Relaxed surfaces of Pt2Al (Pmma)

Miller indices refer to the conventional cell with roughly a = 16.4 Å, b = 3.9 Å, c = 5.5 Å. A slab's termination, or an adsorbate's site, needn't be the most stable one. Unless it was free, the lattice is the bulk crystal's, which may come from another functional.

A (012) slab (40 Al and 80 Pt atoms), relaxed in r2SCAN:
120
Lattice="9.5619 0 0 0 16.3603 0 0 0 23.7277" pbc="T T F"
Al 8.587 1.497 7.158
Pt 1.401 2.602 7.164
Pt 6.162 2.738 7.186
Pt 6.162 5.442 7.186
Pt 1.401 5.578 7.164
Al 8.587 6.683 7.158
Al 1.674 0.001 7.266
Pt 3.907 1.137 7.269
Al 3.827 4.09 7.259
Pt 8.704 4.09 7.344
Pt 3.907 7.043 7.269
Al 1.674 8.179 7.266
Pt 6.439 0.025 7.473
Pt 6.439 8.155 7.473
Pt 8.984 9.274 7.588
Al 4.228 9.655 7.599
Pt 1.811 10.676 7.618
Pt 6.576 10.919 7.628
Pt 4.175 12.27 7.633
Pt 6.576 13.621 7.628
Pt 1.811 13.865 7.618
Al 4.228 14.886 7.599
Pt 8.984 15.266 7.588
Al 8.88 12.27 7.686
Al 5.372 1.459 9.343
Al 5.372 6.721 9.343
Pt 0.61 1.088 9.39
Pt 7.748 2.545 9.406
Pt 2.935 2.741 9.379
Al 0.627 4.09 9.41
Pt 2.935 5.44 9.379
Pt 7.748 5.636 9.406
Pt 0.61 7.092 9.39
Pt 5.456 4.09 9.543
Al 7.919 8.203 9.584
Al 7.919 16.337 9.584
Pt 3.147 8.189 9.667
Pt 0.835 12.27 9.743
Al 5.66 12.27 9.718
Pt 3.147 16.352 9.667
Al 0.941 9.665 9.821
Al 0.941 14.875 9.821
Pt 5.672 9.376 9.898
Pt 8.111 10.734 9.861
Pt 3.292 10.926 9.935
Pt 3.292 13.615 9.935
Pt 8.111 13.807 9.861
Pt 5.672 15.165 9.898
Pt 6.944 1.106 11.631
Al 2.106 1.492 11.592
Pt 4.544 2.533 11.576
Pt 9.321 2.744 11.578
Pt 9.321 5.437 11.578
Pt 4.544 5.647 11.576
Al 2.106 6.689 11.592
Pt 6.944 7.074 11.631
Al 6.95 4.09 11.678
Pt 2.288 4.09 11.82
Al 4.68 0 11.864
Pt 9.461 0 11.864
Al 4.68 8.18 11.864
Pt 9.461 8.18 11.864
Pt 7.073 12.27 11.908
Al 2.411 12.27 12.049
Pt 2.417 9.286 12.097
Al 7.254 9.672 12.136
Pt 0.04 10.924 12.149
Pt 0.04 13.617 12.149
Al 7.254 14.869 12.136
Pt 2.417 15.254 12.097
Pt 4.817 10.713 12.152
Pt 4.817 13.827 12.152
Pt 3.689 1.195 13.83
Pt 6.068 2.746 13.792
Pt 6.068 5.434 13.792
Pt 3.689 6.985 13.83
Al 8.42 1.485 13.907
Pt 1.25 2.554 13.866
Pt 1.25 5.626 13.866
Al 8.42 6.695 13.907
Al 3.7 4.09 14.01
Pt 8.526 4.09 13.984
Al 1.442 0.023 14.144
Pt 6.214 0.009 14.061
Al 1.442 8.157 14.144
Pt 6.214 8.172 14.061
Pt 3.905 12.27 14.185
Pt 8.751 9.268 14.338
Pt 1.613 10.725 14.322
Pt 6.426 10.921 14.348
Al 8.734 12.27 14.317
Pt 6.426 13.62 14.348
Pt 1.613 13.816 14.322
Pt 8.751 15.272 14.338
Al 3.988 9.639 14.385
Al 3.988 14.901 14.385
Al 0.481 4.09 16.042
Pt 0.376 1.094 16.139
Al 5.133 1.475 16.128
Pt 7.55 2.495 16.11
Pt 2.785 2.739 16.1
Pt 5.185 4.09 16.094
Pt 2.785 5.441 16.1
Pt 7.55 5.685 16.11
Al 5.133 6.706 16.128
Pt 0.376 7.086 16.139
Pt 2.921 8.205 16.254
Pt 2.921 16.335 16.254
Pt 0.657 12.27 16.383
Al 7.687 -0.001 16.461
Al 7.687 8.181 16.461
Pt 5.453 9.317 16.459
Pt 3.199 10.918 16.542
Al 5.534 12.27 16.468
Pt 3.199 13.622 16.542
Pt 5.453 15.223 16.459
Al 0.774 9.677 16.57
Pt 7.96 10.782 16.564
Pt 7.96 13.758 16.564
Al 0.774 14.864 16.57

A (610) slab (40 Al and 80 Pt atoms), relaxed in r2SCAN:
120
Lattice="5.4622 0 0 0 28.6708 0 0 0 23.5554" pbc="T T F"
Al 2.738 1.572 7.171
Al 4.579 13.319 7.201
Al 2.724 15.907 7.171
Al 0.884 27.655 7.201
Pt 5.369 1.528 7.283
Pt 1.64 3.841 7.291
Al 4.401 3.995 7.343
Pt 0.406 10.915 7.296
Pt 0.093 15.864 7.283
Pt 3.822 18.176 7.291
Al 1.061 18.33 7.343
Pt 5.056 25.251 7.296
Pt 0.244 6.218 7.364
Pt 2.936 6.225 7.378
Al 1.649 8.611 7.442
Pt 4.281 8.659 7.352
Pt 3.141 11.171 7.392
Pt 1.727 13.607 7.407
Pt 2.526 20.561 7.378
Pt 5.218 20.553 7.364
Al 3.813 22.946 7.442
Pt 1.181 22.994 7.352
Pt 2.321 25.507 7.392
Pt 3.736 27.942 7.407
Pt 1.65 0.482 9.257
Pt 3.812 14.818 9.257
Pt 3.104 2.856 9.411
Al 4.467 10.097 9.368
Al 2.748 12.56 9.431
Pt 2.358 17.191 9.411
Al 0.996 24.432 9.368
Al 2.714 26.896 9.431
Al 4.452 0.685 9.541
Al 1.626 5.394 9.54
Pt 0.055 12.574 9.52
Al 1.01 15.021 9.541
Al 3.836 19.73 9.54
Pt 5.407 26.909 9.52
Pt 0.387 2.994 9.601
Pt 4.251 5.345 9.629
Pt 0.329 7.719 9.594
Pt 5.075 17.33 9.601
Pt 1.211 19.68 9.629
Pt 5.133 22.055 9.594
Pt 3.041 7.855 9.743
Pt 1.659 10.292 9.739
Pt 2.421 22.191 9.743
Pt 3.804 24.627 9.739
Pt 3.799 11.587 11.493
Pt 2.377 14.009 11.528
Pt 1.664 25.922 11.493
Pt 3.085 28.344 11.528
Al 4.446 6.868 11.713
Pt 5.081 14.145 11.744
Al 1.016 21.203 11.713
Pt 0.381 28.48 11.744
Al 1.669 2.168 11.778
Pt 4.257 2.168 11.778
Pt 0.381 4.527 11.811
Pt 0 9.336 11.778
Al 2.731 9.336 11.778
Al 1.016 11.804 11.842
Pt 1.205 16.503 11.778
Al 3.793 16.503 11.778
Pt 5.081 18.862 11.811
Pt 0 23.671 11.778
Al 2.731 23.671 11.778
Al 4.446 26.139 11.842
Pt 3.085 4.663 12.028
Pt 2.377 18.998 12.028
Pt 1.664 7.084 12.063
Pt 3.799 21.42 12.063
Pt 3.804 8.379 13.817
Pt 2.421 10.816 13.812
Pt 1.659 22.715 13.817
Pt 3.041 25.152 13.812
Pt 1.211 13.326 13.927
Pt 4.251 27.662 13.927
Pt 0.387 1.342 13.955
Al 4.452 3.65 14.015
Pt 5.407 6.097 14.035
Pt 5.133 10.952 13.962
Al 3.836 13.277 14.015
Pt 5.075 15.677 13.955
Al 1.01 17.986 14.015
Pt 0.055 20.433 14.035
Pt 0.329 25.287 13.962
Al 1.626 27.612 14.015
Pt 3.104 1.48 14.144
Al 2.714 6.111 14.124
Pt 2.358 15.815 14.144
Al 2.748 20.447 14.124
Al 0.996 8.574 14.187
Al 4.467 22.91 14.187
Pt 1.65 3.854 14.298
Pt 3.812 18.189 14.298
Pt 3.736 5.065 16.149
Al 3.813 10.06 16.114
Pt 1.727 19.4 16.149
Al 1.649 24.396 16.114
Al 4.401 0.341 16.213
Pt 2.321 7.5 16.163
Pt 1.181 10.012 16.204
Pt 2.526 12.446 16.177
Pt 5.218 12.453 16.191
Al 1.061 14.677 16.213
Pt 3.141 21.835 16.163
Pt 4.281 24.348 16.204
Pt 0.244 26.789 16.191
Pt 2.936 26.781 16.177
Pt 1.64 0.495 16.265
Pt 5.369 2.808 16.273
Pt 5.056 7.756 16.259
Pt 3.822 14.831 16.265
Pt 0.093 17.143 16.273
Pt 0.406 22.091 16.259
Al 2.738 2.764 16.385
Al 0.884 5.352 16.354
Al 2.724 17.1 16.385
Al 4.579 19.687 16.354

A (100) slab (16 Al and 32 Pt atoms), relaxed in r2SCAN:
48
Lattice="5.4622 0 0 0 7.8482 0 0 0 30.5803" pbc="T T F"
Pt 1.259 5.886 7.274
Al 3.774 5.886 7.441
Pt 5.136 4.02 8.466
Pt 5.136 7.752 8.466
Pt 2.426 0.037 8.677
Pt 2.426 3.887 8.677
Al 0.974 1.962 9.405
Al 1.022 5.886 9.718
Pt 3.874 1.962 9.982
Pt 3.829 5.886 10.214
Pt 0.034 0.063 11.205
Al 2.709 0.071 11.188
Pt 0.034 3.861 11.205
Al 2.709 3.853 11.188
Pt 1.66 5.886 12.27
Pt 1.624 1.962 12.44
Al 4.42 1.962 12.664
Al 4.468 5.886 12.702
Pt 3.041 3.945 13.75
Pt 3.041 7.827 13.75
Pt 0.325 3.984 13.952
Pt 0.325 7.788 13.952
Al 1.621 1.962 15.265
Pt 4.221 1.962 15.252
Al 1.621 5.886 15.315
Pt 4.221 5.886 15.329
Pt 0.325 0.06 16.629
Pt 0.325 3.864 16.629
Pt 3.041 0.021 16.83
Pt 3.041 3.903 16.83
Al 4.468 1.962 17.878
Al 4.42 5.886 17.917
Pt 1.624 5.886 18.14
Pt 1.66 1.962 18.31
Pt 0.034 3.987 19.376
Al 2.709 3.995 19.393
Pt 0.034 7.785 19.376
Al 2.709 7.777 19.393
Pt 3.829 1.962 20.366
Pt 3.874 5.886 20.599
Al 1.022 1.962 20.862
Al 0.974 5.886 21.176
Pt 2.426 3.961 21.903
Pt 2.426 7.811 21.903
Pt 5.136 0.096 22.115
Pt 5.136 3.828 22.115
Al 3.774 1.962 23.139
Pt 1.259 1.962 23.306

A (001) slab (32 Al and 64 Pt atoms), relaxed in r2SCAN:
96
Lattice="7.8482 0 0 0 16.3603 0 0 0 25.1444" pbc="T T F"
Pt 0 8.263 7.471
Pt 0 16.278 7.471
Pt 0 2.752 7.597
Pt 3.924 2.779 7.606
Pt 0 5.428 7.597
Pt 3.924 5.401 7.606
Al 1.932 9.63 8.258
Al 5.916 9.63 8.258
Al 1.932 14.91 8.258
Al 5.916 14.91 8.258
Al 1.952 4.09 8.631
Al 5.897 4.09 8.631
Pt 1.979 12.27 8.555
Pt 5.869 12.27 8.555
Pt 2.044 1.144 8.786
Pt 5.804 1.144 8.786
Pt 2.044 7.036 8.786
Pt 5.804 7.036 8.786
Pt 3.924 10.614 9.363
Pt 3.924 13.926 9.363
Pt 0 10.691 9.463
Pt 0 13.849 9.463
Al 3.924 0.002 9.817
Al 3.924 8.178 9.817
Al 0 0.032 9.906
Al 0 8.148 9.906
Pt 0 2.538 10.238
Pt 3.924 2.542 10.232
Pt 0 5.642 10.238
Pt 3.924 5.638 10.232
Pt 1.969 9.323 10.957
Pt 5.879 9.323 10.957
Al 1.96 12.27 11.024
Al 5.889 12.27 11.024
Pt 1.969 15.217 10.957
Pt 5.879 15.217 10.957
Pt 1.967 4.09 11.363
Pt 5.881 4.09 11.363
Al 1.967 1.482 11.53
Al 5.882 1.482 11.53
Al 1.967 6.698 11.53
Al 5.882 6.698 11.53
Pt 0 10.929 12.192
Pt 3.924 10.931 12.168
Pt 0 13.611 12.192
Pt 3.924 13.609 12.168
Pt 0 0.008 12.566
Pt 0 8.172 12.566
Pt 3.924 8.189 12.578
Pt 3.924 16.352 12.578
Pt 3.924 2.749 12.952
Pt 0 2.751 12.976
Pt 0 5.429 12.976
Pt 3.924 5.431 12.952
Al 1.958 9.662 13.614
Al 5.891 9.662 13.614
Al 1.958 14.878 13.614
Al 5.891 14.878 13.614
Pt 1.957 12.27 13.781
Pt 5.891 12.27 13.781
Al 1.965 4.09 14.121
Al 5.884 4.09 14.121
Pt 1.955 1.143 14.187
Pt 5.893 1.143 14.187
Pt 1.955 7.037 14.187
Pt 5.893 7.037 14.187
Pt 0 10.722 14.913
Pt 3.924 10.718 14.907
Pt 0 13.819 14.913
Pt 3.924 13.822 14.907
Al 3.924 8.212 15.238
Al 3.924 16.328 15.238
Al 0 8.182 15.327
Al 0 16.359 15.327
Pt 3.924 2.511 15.681
Pt 3.924 5.669 15.681
Pt 0 2.434 15.781
Pt 0 5.746 15.781
Pt 1.88 9.324 16.358
Pt 5.969 9.324 16.358
Pt 1.88 15.216 16.358
Pt 5.969 15.216 16.358
Al 1.973 12.27 16.513
Al 5.876 12.27 16.513
Pt 1.945 4.09 16.59
Pt 5.903 4.09 16.59
Al 1.992 1.45 16.887
Al 5.856 1.45 16.887
Al 1.992 6.73 16.887
Al 5.856 6.73 16.887
Pt 3.924 10.932 17.548
Pt 0 10.96 17.538
Pt 0 13.581 17.538
Pt 3.924 13.608 17.548
Pt 3.924 0.082 17.674
Pt 3.924 8.098 17.674
